Trigonal K3RbHgP2 from first principles

This crystal was modelled from Rb4CdP2 (R-3m; itself a constructed crystal) by replacing 75% of the Rb by K in an ordered pattern, then replacing Cd by Hg.

We optimised the atoms and lattice with plane-wave r2SCAN in VASP, keeping the symmetry. We then ran the hybrid HSE06 (VASP) on the result. For comparison we relaxed it with PBEsol (VASP).

Computing times, on virtual CPUs of a shared Intel Xeon server
Method | k-points | One run
r2SCAN (VASP) | 7×7×7 | not given
PBEsol (VASP) | 7×7×7 | not given
TASK (GPAW) | 7×7×7 | 9.4 min on 8 CPUs
HSE06 (VASP) | 4×4×4 | not given
One run is the wall time to compute the 7-atom cell from scratch, at fixed geometry with those k-points, plus any analysis of its bands, orbitals and charges, which differs between methods.

Spin-orbit coupling is left out of the properties listed below, though the crystal holds Hg. The formation energy's elemental references include orthorhombic P.

The crystal is trigonal, R3m (No. 160, hexagonal axes), with a = 5.699 Å, c = 27.622 Å. Its sites are P 3a (0, 0, 0.0867), 3a (0, 0, 0.9134); K 3a (0, 0, 0.2072), 3a (0, 0, 0.3879), 3a (0, 0, 0.6115); Rb 3a (0, 0, 0.7932); Hg 3a (0, 0, 0.0002).

Band gap (eV): r2SCAN gives 1.21, HSE06 gives 1.56, PBEsol gives 0.90
Formation energy (eV/atom): r2SCAN gives −0.476, PBEsol gives −0.361
Volume per atom (Å³): r2SCAN gives 37.00, PBEsol gives 36.00
Harmonic-mean electron mass (m_e): r2SCAN gives 0.312, PBEsol gives 0.292
Harmonic-mean hole mass (m_e): PBEsol gives 2.04

In r2SCAN the gap is indirect; the valence edge is mainly P p; the conduction edge is mainly P s and Hg d. TASK in the program GPAW disagrees on the harmonic-mean electron mass, giving 1.144 m_e.

At 0 K, the machine-learned potential PET-MAD-S 1.6 finds no imaginary vibration in a supercell of 28 atoms.